Relaxed surfaces of LiHoTe2 (Fd-3m)

Miller indices refer to the conventional cell with roughly a = 12.2 Å. A slab's termination, or an adsorbate's site, needn't be the most stable one. Unless it was free, the lattice is the bulk crystal's, which may come from another functional.

A (100) slab (8 Ho, 8 Li and 16 Te atoms), relaxed in r2SCAN+rVV10 with the first 16 atoms held:
32
Lattice="8.591 0 0 0 8.591 0 0 0 24.4798" pbc="T T F"
Ho 0 0 10.721
Ho 4.295 0 10.721
Te 2.148 2.167 10.707
Te 6.443 2.167 10.735
Li 0 4.295 10.721
Li 4.295 4.295 10.721
Te 2.148 6.424 10.707
Te 6.443 6.424 10.735
Te 4.315 4.295 13.745
Te 8.571 4.295 13.745
Te 4.315 0 13.772
Te 8.571 0 13.772
Ho 2.148 2.148 13.759
Li 6.443 2.148 13.759
Ho 2.148 6.443 13.759
Li 6.443 6.443 13.759
Te 4.321 4.295 7.532
Te 8.565 4.295 7.532
Te 4.326 0 7.646
Te 8.56 0 7.646
Ho 6.443 2.206 7.815
Li 2.148 2.326 7.825
Li 2.148 6.265 7.825
Ho 6.443 6.385 7.815
Li 4.473 0 16.654
Li 8.413 0 16.654
Ho 4.354 4.295 16.664
Ho 8.532 4.295 16.664
Te 2.148 2.178 16.834
Te 2.148 6.413 16.834
Te 6.443 2.174 16.948
Te 6.443 6.417 16.948

A (100) slab (12 Ho, 12 Li and 24 Te atoms), relaxed in r2SCAN+rVV10 with the first 16 atoms held:
48
Lattice="8.591 0 0 0 8.591 0 0 0 30.5545" pbc="T T F"
Te 4.315 4.295 13.745
Te 8.571 4.295 13.745
Te 4.315 0 13.772
Te 8.571 0 13.772
Ho 2.148 2.148 13.759
Li 6.443 2.148 13.759
Ho 2.148 6.443 13.759
Li 6.443 6.443 13.759
Li 0 0 16.796
Li 4.295 0 16.796
Te 2.148 2.128 16.81
Te 6.443 2.128 16.782
Ho 0 4.295 16.796
Ho 4.295 4.295 16.796
Te 2.148 6.463 16.81
Te 6.443 6.463 16.782
Te 4.326 4.295 7.504
Te 8.56 4.295 7.504
Te 4.337 0 7.633
Te 8.549 0 7.633
Li 2.148 2.295 7.831
Li 2.148 6.296 7.831
Ho 6.443 2.202 7.888
Ho 6.443 6.389 7.888
Li 0.005 4.295 10.435
Li 4.29 4.295 10.435
Ho 0.027 0 10.698
Ho 4.269 0 10.698
Te 2.148 2.176 10.703
Te 2.148 6.415 10.703
Te 6.443 2.172 10.815
Te 6.443 6.419 10.815
Te 0.024 0 19.74
Te 4.272 0 19.74
Ho 6.443 2.174 19.857
Te 0.028 4.295 19.852
Te 4.267 4.295 19.852
Ho 6.443 6.417 19.857
Li 2.148 2.153 20.119
Li 2.148 6.438 20.119
Ho 0.055 0 22.667
Ho 4.241 0 22.667
Li 0.147 4.295 22.723
Li 4.148 4.295 22.723
Te 6.443 2.106 22.922
Te 6.443 6.485 22.922
Te 2.148 2.117 23.05
Te 2.148 6.474 23.05
